Relaxed structures from a DFT study of gaseous AlEt3; name: triethylaluminium

They can include metastable forms and fragments. An ion may have rearranged or come apart. Learned potentials proposed many of the starting structures.

The neutral form of AlEt3 (1 Al, 6 C and 15 H atoms, singlet), relaxed in ωB97X-D3(BJ):
22
pbc="F F F"
Al -0.007 -0.016 0.006
C 2.685 -1.216 0.295
C 1.511 -1.048 -0.682
H 3.106 -0.242 0.593
H 2.369 -1.717 1.225
H 3.512 -1.811 -0.129
H 1.136 -2.039 -1.003
H 1.858 -0.578 -1.622
C -1.203 1.497 2.253
C 0.022 0.666 1.844
H -1.153 1.849 3.298
H -2.137 0.92 2.15
H -1.317 2.39 1.617
H 0.144 -0.197 2.528
H 0.95 1.252 1.988
C -1.452 -0.221 -2.571
C -1.564 0.319 -1.138
H -1.29 -1.312 -2.582
H -2.354 -0.022 -3.176
H -0.598 0.226 -3.107
H -2.455 -0.108 -0.637
H -1.763 1.408 -1.152

The cation of AlEt3 (1 Al, 6 C and 15 H atoms, charge +1, doublet), relaxed in ωB97X-D3(BJ):
22
pbc="F F F"
Al -0.084 0.18 0.751
C -1.249 -2.553 0.773
C -0.757 -1.391 1.649
H -2.085 -2.255 0.121
H -0.448 -2.96 0.135
H -1.61 -3.385 1.397
H -1.569 -1.021 2.304
H 0.04 -1.732 2.336
C 0.106 -0.466 -1.947
C 1.181 -0.547 -0.913
H -0.727 -1.164 -1.767
H -0.27 0.557 -2.11
H 0.556 -0.781 -2.914
H 1.948 0.24 -0.885
H 1.488 -1.536 -0.548
C 0.974 2.823 -0.137
C -0.095 2.107 0.701
H 0.916 2.551 -1.203
H 1.993 2.597 0.214
H 0.85 3.915 -0.081
H -0.045 2.429 1.758
H -1.112 2.391 0.366

The anion of AlEt3 (1 Al, 6 C and 15 H atoms, charge -1, doublet), relaxed in ωB97X-D3(BJ):
22
pbc="F F F"
Al -0.248 -0.49 0.187
C 2.632 -1.351 0.343
C 1.542 -0.917 -0.645
H 2.79 -0.585 1.123
H 2.34 -2.276 0.873
H 3.619 -1.543 -0.126
H 1.428 -1.681 -1.438
H 1.866 0.008 -1.169
C -1.274 1.37 2.319
C 0.014 0.763 1.748
H -1.108 2.087 3.15
H -1.946 0.581 2.702
H -1.841 1.908 1.539
H 0.584 0.263 2.554
H 0.675 1.579 1.38
C -1.526 -0.35 -2.536
C -1.441 0.381 -1.19
H -1.941 -1.366 -2.409
H -2.152 0.165 -3.293
H -0.523 -0.479 -2.983
H -2.457 0.532 -0.78
H -1.03 1.402 -1.35
